Relaxed structures: Fm-3m BaO(100) on P21/c Ca3WO6(10-1)

6 cells of BaO(100) on 2 of Ca3WO6(10-1), with [011] along [101]; the film is strained by +2.1% and −0.7% in the plane and −0.3% along its normal. The learned potential PET-MAD placed the film on the substrate, for up to three pairs of terminations. DFT then relaxed up to 6 Å on each side of the interface, with the rest of the substrate held and the rest of the film rigid, and the same atoms of each slab alone.

The interface (42 Ba, 42 Ca, 126 O and 14 W atoms), relaxed in r2SCAN+rVV10:
224
Lattice="0 7.9672 0 -11.6228 0 0 0 0 51.2" pbc="T T F"
O -6.944 3.481 6.626
O -1.133 3.481 6.626
O -9.947 3.552 7.233
O -4.136 3.552 7.233
O -11.343 5.779 7.595
O -5.532 5.779 7.595
W -11.6 3.929 7.895
W -5.789 3.929 7.895
Ca -8.331 2.327 8.165
Ca -2.519 2.327 8.165
Ca -5.914 7.863 8.236
Ca -0.103 7.863 8.236
Ca -9.139 5.66 8.422
Ca -3.328 5.66 8.422
O -6.045 2.057 8.625
O -0.234 2.057 8.625
O -7.428 4.346 9.113
O -1.617 4.346 9.113
O -7.92 7.559 9.079
O -2.108 7.559 9.079
O -10.594 4.245 9.721
O -4.783 4.245 9.721
O -10.405 7.358 9.959
O -4.594 7.358 9.959
O -9.037 1.754 10.256
O -3.225 1.754 10.256
Ca -6.138 5.728 10.739
Ca -0.326 5.728 10.739
Ca -11.303 2.082 10.829
Ca -5.492 2.082 10.829
W -8.746 7.927 10.832
W -2.935 7.927 10.832
Ca -8.745 3.923 10.944
Ca -2.933 3.923 10.944
O -8.412 6.125 11.415
O -2.6 6.125 11.415
O -7.118 0.484 11.676
O -1.306 0.484 11.676
O -6.846 3.496 12.074
O -1.035 3.496 12.074
O -9.733 0.329 12.418
O -3.922 0.329 12.418
O -10.019 3.344 12.69
O -4.208 3.344 12.69
O -11.312 5.707 12.968
O -5.5 5.707 12.968
Ca -8.369 1.875 13.515
Ca -2.558 1.875 13.515
W -5.811 3.916 13.607
W 0 3.916 13.607
Ca -5.811 7.899 13.607
Ca 0 7.899 13.607
Ca -9.065 5.956 13.699
Ca -3.253 5.956 13.699
O -6.122 2.125 14.246
O -0.311 2.125 14.246
O -7.415 4.488 14.524
O -1.604 4.488 14.524
O -7.701 7.502 14.796
O -1.89 7.502 14.796
O -10.607 4.33 15.177
O -4.796 4.33 15.177
O -10.321 7.344 15.449
O -4.51 7.344 15.449
O -9.028 1.74 15.727
O -3.217 1.74 15.727
Ca -6.159 5.876 16.274
Ca -0.348 5.876 16.274
Ca -8.717 3.933 16.366
Ca -2.906 3.933 16.366
W -8.717 7.916 16.366
W -2.906 7.916 16.366
Ca -11.275 1.99 16.458
Ca -5.464 1.99 16.458
O -8.406 6.125 17.005
O -2.595 6.125 17.005
O -7.113 0.521 17.283
O -1.302 0.521 17.283
O -6.827 3.536 17.555
O -1.016 3.536 17.555
O -9.733 0.363 17.936
O -3.922 0.363 17.936
O -10.019 3.378 18.208
O -4.208 3.378 18.208
O -11.312 5.741 18.486
O -5.5 5.741 18.486
Ca -8.369 1.909 19.033
Ca -2.558 1.909 19.033
W -5.811 3.95 19.125
W 0 3.95 19.125
Ca -5.811 7.933 19.125
Ca 0 7.933 19.125
Ca -9.065 5.99 19.217
Ca -3.253 5.99 19.217
O -6.122 2.159 19.764
O -0.311 2.159 19.764
O -7.415 4.522 20.042
O -1.604 4.522 20.042
O -7.701 7.536 20.314
O -1.89 7.536 20.314
O -10.596 4.407 20.657
O -4.786 4.386 20.665
O -4.511 7.368 20.943
O -10.349 7.42 21.044
O -3.162 1.763 21.247
O -9.009 1.722 21.365
Ca -8.72 3.924 21.757
Ca -2.923 3.963 21.834
Ca -0.384 5.885 21.808
Ca -6.105 5.872 21.851
W -8.691 7.875 21.901
W -2.923 7.922 21.891
Ca -11.344 1.954 22.012
Ca -5.45 1.974 22.011
O -8.399 6.06 22.403
O -2.662 6.137 22.519
O -7.086 0.434 22.859
O -1.354 0.471 22.936
O -6.869 3.519 23.03
O -1.06 3.513 23.027
O -4.013 0.456 23.379
O -9.6 0.203 23.64
O -10.049 3.403 23.579
O -4.288 3.385 23.602
O -11.374 5.768 23.939
O -5.532 5.761 24.056
Ca -8.308 2.06 24.16
Ca -2.566 2.05 24.316
Ca -9.168 5.714 24.463
W -0.031 3.939 24.669
W -5.877 3.951 24.698
Ca -3.299 5.828 24.749
Ca -5.627 7.918 24.849
Ca -11.481 7.872 24.911
O -6.281 2.129 25.289
O -0.394 2.146 25.265
O -7.446 4.584 25.474
O -1.576 4.552 25.494
O -10.467 4.43 25.98
O -4.653 4.191 26.052
O -3.872 7.509 26.275
O -10.876 7.493 27.088
Ba -4.808 1.998 27.714
Ba -8.628 5.245 27.93
Ba -0.695 5.16 27.894
Ba -8.594 1.49 28.047
Ba -0.78 1.536 28.026
Ba -4.957 5.787 28.015
O -6.978 7.369 28.107
O -2.659 3.273 28.325
O -6.862 3.435 28.394
O -10.654 3.218 28.478
O -0.899 5.596 30.738
O -8.665 1.423 30.757
O -4.74 1.467 30.827
Ba -2.823 3.516 30.781
O -8.692 5.489 30.827
O -4.723 5.565 30.772
Ba -6.724 7.52 30.764
O -0.883 1.341 30.862
Ba -10.536 3.463 30.911
Ba -6.656 3.517 30.862
Ba -10.577 7.434 30.863
Ba -2.844 7.518 30.941
Ba -8.644 1.494 33.582
Ba -4.77 1.494 33.582
Ba -0.896 1.494 33.582
O -10.581 3.486 33.582
O -6.707 3.486 33.582
O -2.833 3.486 33.582
Ba -8.644 5.478 33.582
Ba -4.77 5.478 33.582
Ba -0.896 5.478 33.582
O -10.581 7.47 33.582
O -6.707 7.47 33.582
O -2.833 7.47 33.582
O -8.644 1.494 36.333
O -4.77 1.494 36.333
O -0.896 1.494 36.333
Ba -10.581 3.486 36.333
Ba -6.707 3.486 36.333
Ba -2.833 3.486 36.333
O -8.644 5.478 36.333
O -4.77 5.478 36.333
O -0.896 5.478 36.333
Ba -10.581 7.47 36.333
Ba -6.707 7.47 36.333
Ba -2.833 7.47 36.333
Ba -8.644 1.494 39.084
Ba -4.77 1.494 39.084
Ba -0.896 1.494 39.084
O -10.581 3.486 39.084
O -6.707 3.486 39.084
O -2.833 3.486 39.084
Ba -8.644 5.478 39.084
Ba -4.77 5.478 39.084
Ba -0.896 5.478 39.084
O -10.581 7.47 39.084
O -6.707 7.47 39.084
O -2.833 7.47 39.084
O -8.653 1.496 41.909
O -4.779 1.496 41.909
O -0.905 1.496 41.909
Ba -10.577 3.49 41.85
Ba -6.703 3.49 41.85
Ba -2.829 3.49 41.85
O -8.653 5.48 41.909
O -4.779 5.48 41.909
O -0.905 5.48 41.909
Ba -10.577 7.473 41.85
Ba -6.703 7.473 41.85
Ba -2.829 7.473 41.85
O -10.587 3.476 44.43
O -6.713 3.476 44.43
O -2.839 3.476 44.43
O -10.587 7.46 44.43
O -6.713 7.46 44.43
O -2.839 7.46 44.43
Ba -8.645 1.493 44.562
Ba -4.771 1.493 44.562
Ba -0.896 1.493 44.562
Ba -8.645 5.477 44.562
Ba -4.771 5.477 44.562
Ba -0.896 5.477 44.562

The strained slab of Fm-3m BaO(100) alone (42 Ba and 42 O atoms), relaxed in r2SCAN+rVV10:
84
Lattice="0 7.9672 0 -11.6228 0 0 0 0 30.24" pbc="T T F"
Ba -8.649 1.504 6.901
Ba -4.774 1.501 6.901
Ba -0.9 1.505 6.901
Ba -8.647 5.485 6.901
Ba -4.774 5.483 6.901
Ba -0.899 5.492 6.901
O -10.587 3.473 7.033
O -6.717 3.475 7.033
O -2.844 3.473 7.033
O -10.594 7.457 7.033
O -6.715 7.457 7.034
O -2.839 7.458 7.033
O -8.65 1.5 9.534
O -4.775 1.499 9.534
O -0.901 1.5 9.534
O -8.649 5.483 9.534
O -4.775 5.482 9.534
O -0.901 5.484 9.534
Ba -10.585 3.493 9.611
Ba -6.71 3.49 9.612
Ba -2.836 3.493 9.611
Ba -10.584 7.477 9.611
Ba -6.711 7.473 9.611
Ba -2.837 7.477 9.612
Ba -8.646 1.498 12.375
Ba -4.772 1.498 12.375
Ba -0.898 1.498 12.375
O -10.584 3.49 12.375
O -6.709 3.49 12.375
O -2.835 3.49 12.375
Ba -8.646 5.482 12.375
Ba -4.772 5.482 12.375
Ba -0.898 5.482 12.375
O -10.584 7.474 12.375
O -6.709 7.474 12.375
O -2.835 7.474 12.375
O -8.646 1.498 15.126
O -4.772 1.498 15.126
O -0.898 1.498 15.126
Ba -10.584 3.49 15.126
Ba -6.709 3.49 15.126
Ba -2.835 3.49 15.126
O -8.646 5.482 15.126
O -4.772 5.482 15.126
O -0.898 5.482 15.126
Ba -10.584 7.474 15.126
Ba -6.709 7.474 15.126
Ba -2.835 7.474 15.126
Ba -8.646 1.498 17.877
Ba -4.772 1.498 17.877
Ba -0.898 1.498 17.877
O -10.584 3.49 17.877
O -6.709 3.49 17.877
O -2.835 3.49 17.877
Ba -8.646 5.482 17.877
Ba -4.772 5.482 17.877
Ba -0.898 5.482 17.877
O -10.584 7.474 17.877
O -6.709 7.474 17.877
O -2.835 7.474 17.877
Ba -10.579 3.494 20.643
Ba -6.705 3.494 20.643
Ba -2.831 3.494 20.643
Ba -10.579 7.477 20.643
Ba -6.705 7.477 20.643
Ba -2.831 7.477 20.643
O -8.655 1.501 20.702
O -4.781 1.501 20.702
O -0.907 1.501 20.702
O -8.655 5.484 20.702
O -4.781 5.484 20.702
O -0.907 5.484 20.702
O -10.589 3.48 23.224
O -6.715 3.48 23.224
O -2.841 3.48 23.224
O -10.589 7.464 23.224
O -6.715 7.464 23.224
O -2.841 7.464 23.224
Ba -8.647 1.497 23.355
Ba -4.773 1.497 23.355
Ba -0.898 1.497 23.355
Ba -8.647 5.481 23.355
Ba -4.773 5.481 23.355
Ba -0.898 5.481 23.355

The interface (42 Ba, 42 Ca, 126 O and 14 W atoms), relaxed in r2SCAN+rVV10:
224
Lattice="0 7.9672 0 -11.6228 0 0 0 0 51.2" pbc="T T F"
O -9.257 0.065 6.88
O -3.445 0.065 6.88
O -9.851 3.934 7.097
O -4.04 3.934 7.097
O -6.104 5.628 7.073
O -0.292 5.628 7.073
O -6.166 2.253 7.48
O -0.354 2.253 7.48
Ca -8.482 6.052 7.52
Ca -2.67 6.052 7.52
Ca -8.524 1.993 7.631
Ca -2.712 1.993 7.631
Ca -11.291 7.881 7.551
Ca -5.48 7.881 7.551
W -11.516 4.007 7.873
W -5.705 4.007 7.873
O -7.484 4.222 8.684
O -1.672 4.222 8.684
O -7.457 7.488 9.118
O -1.646 7.488 9.118
O -10.827 4.114 9.567
O -5.016 4.114 9.567
O -10.232 7.254 9.582
O -4.42 7.254 9.582
O -9.079 1.683 9.864
O -3.267 1.683 9.864
Ca -8.718 3.918 10.531
Ca -2.907 3.918 10.531
Ca -6.148 5.966 10.507
Ca -0.336 5.966 10.507
W -8.692 7.864 10.508
W -2.88 7.864 10.508
Ca -11.238 1.935 10.812
Ca -5.427 1.935 10.812
O -8.391 6.091 11.211
O -2.58 6.091 11.211
O -7.125 0.533 11.524
O -1.314 0.533 11.524
O -6.86 3.484 11.779
O -1.049 3.484 11.779
O -9.733 0.329 12.124
O -3.922 0.329 12.124
O -10.019 3.344 12.395
O -4.208 3.344 12.395
O -11.312 5.707 12.674
O -5.5 5.707 12.674
Ca -8.369 1.875 13.22
Ca -2.558 1.875 13.22
W -5.811 3.916 13.313
W 0 3.916 13.313
Ca -5.811 7.899 13.313
Ca 0 7.899 13.313
Ca -9.065 5.956 13.405
Ca -3.253 5.956 13.405
O -6.122 2.125 13.952
O -0.311 2.125 13.952
O -7.415 4.488 14.23
O -1.604 4.488 14.23
O -7.701 7.502 14.501
O -1.89 7.502 14.501
O -10.607 4.33 14.883
O -4.796 4.33 14.883
O -10.321 7.344 15.154
O -4.51 7.344 15.154
O -9.028 1.74 15.432
O -3.217 1.74 15.432
Ca -6.159 5.876 15.979
Ca -0.348 5.876 15.979
Ca -8.717 3.933 16.072
Ca -2.906 3.933 16.072
W -8.717 7.916 16.072
W -2.906 7.916 16.072
Ca -11.275 1.99 16.164
Ca -5.464 1.99 16.164
O -8.406 6.125 16.711
O -2.595 6.125 16.711
O -7.113 0.521 16.989
O -1.302 0.521 16.989
O -6.827 3.536 17.26
O -1.016 3.536 17.26
O -9.733 0.363 17.642
O -3.922 0.363 17.642
O -10.019 3.378 17.913
O -4.208 3.378 17.913
O -11.312 5.741 18.192
O -5.5 5.741 18.192
Ca -8.369 1.909 18.738
Ca -2.558 1.909 18.738
W -5.811 3.95 18.831
W 0 3.95 18.831
Ca -5.811 7.933 18.831
Ca 0 7.933 18.831
Ca -9.065 5.99 18.923
Ca -3.253 5.99 18.923
O -6.122 2.159 19.47
O -0.311 2.159 19.47
O -7.415 4.522 19.748
O -1.604 4.522 19.748
O -7.701 7.536 20.019
O -1.89 7.536 20.019
O -10.577 4.381 20.377
O -4.752 4.373 20.377
O -10.294 7.301 20.623
O -4.542 7.431 20.659
O -9.068 1.768 20.893
O -3.173 1.79 20.989
Ca -6.147 5.934 21.317
Ca -0.433 5.946 21.325
Ca -5.424 1.789 21.568
Ca -11.286 1.939 21.603
Ca -8.686 3.946 21.558
W -8.761 7.964 21.603
W -2.898 7.951 21.713
Ca -2.931 3.936 21.758
O -8.271 6.208 22.281
O -2.612 6.166 22.252
O -1.258 0.499 22.483
O -7.241 0.714 22.542
O -6.539 3.695 22.528
O -0.769 3.752 22.597
O -9.951 0.404 23.009
O -4.099 0.422 23.093
O -9.836 3.692 23.424
O -4.059 3.706 23.803
W -5.916 3.84 24.214
W -11.617 3.909 24.237
Ca -6.166 7.927 24.357
Ca -0.225 0.02 24.469
Ca -8.788 1.813 24.515
O -11.143 5.674 24.534
O -5.627 5.665 24.526
Ca -8.793 5.801 24.482
O -5.678 2.146 24.989
O -11.153 2.311 25.054
O -7.549 3.898 25.123
Ca -3.182 5.734 25.142
Ca -3.264 1.743 25.212
O -1.577 3.974 25.172
O -2.17 7.743 25.35
O -8.161 7.76 25.307
O -3.65 5.573 27.373
O -3.506 1.774 27.483
Ba -5.566 3.504 27.793
Ba -1.405 3.472 27.842
Ba -5.66 7.452 27.804
Ba -9.316 7.598 27.823
Ba -9.281 3.612 27.881
Ba -1.569 7.481 27.866
O -11.232 5.523 28.036
O -11.326 1.417 28.094
O -7.465 1.643 28.109
O -7.431 5.56 28.104
O -5.414 7.518 30.379
Ba -3.52 1.562 30.524
O -5.4 3.54 30.524
O -9.352 3.565 30.538
O -1.655 3.562 30.546
Ba -3.529 5.516 30.548
Ba -11.246 1.543 30.622
Ba -7.404 1.554 30.618
Ba -7.417 5.538 30.629
Ba -11.257 5.567 30.6
O -9.32 7.541 30.641
O -1.704 7.524 30.624
O -11.278 1.555 33.346
O -7.404 1.555 33.346
O -3.529 1.555 33.346
Ba -9.341 3.547 33.346
Ba -5.466 3.547 33.346
Ba -1.592 3.547 33.346
O -11.278 5.539 33.346
O -7.404 5.539 33.346
O -3.529 5.539 33.346
Ba -9.341 7.53 33.346
Ba -5.466 7.53 33.346
Ba -1.592 7.53 33.346
Ba -11.278 1.555 36.097
Ba -7.404 1.555 36.097
Ba -3.529 1.555 36.097
O -9.341 3.547 36.097
O -5.466 3.547 36.097
O -1.592 3.547 36.097
Ba -11.278 5.539 36.097
Ba -7.404 5.539 36.097
Ba -3.529 5.539 36.097
O -9.341 7.53 36.097
O -5.466 7.53 36.097
O -1.592 7.53 36.097
O -11.278 1.555 38.848
O -7.404 1.555 38.848
O -3.529 1.555 38.848
Ba -9.341 3.547 38.848
Ba -5.466 3.547 38.848
Ba -1.592 3.547 38.848
O -11.278 5.539 38.848
O -7.404 5.539 38.848
O -3.529 5.539 38.848
Ba -9.341 7.53 38.848
Ba -5.466 7.53 38.848
Ba -1.592 7.53 38.848
Ba -11.274 1.559 41.614
Ba -7.399 1.559 41.614
Ba -3.525 1.559 41.614
Ba -11.274 5.542 41.614
Ba -7.399 5.542 41.614
Ba -3.525 5.542 41.614
O -9.35 3.549 41.673
O -5.476 3.549 41.673
O -1.601 3.549 41.673
O -9.35 7.533 41.673
O -5.476 7.533 41.673
O -1.601 7.533 41.673
O -11.284 1.545 44.195
O -7.41 1.545 44.195
O -3.535 1.545 44.195
O -11.284 5.529 44.195
O -7.41 5.529 44.195
O -3.535 5.529 44.195
Ba -9.341 3.545 44.326
Ba -5.467 3.545 44.326
Ba -1.593 3.545 44.326
Ba -9.341 7.529 44.326
Ba -5.467 7.529 44.326
Ba -1.593 7.529 44.326
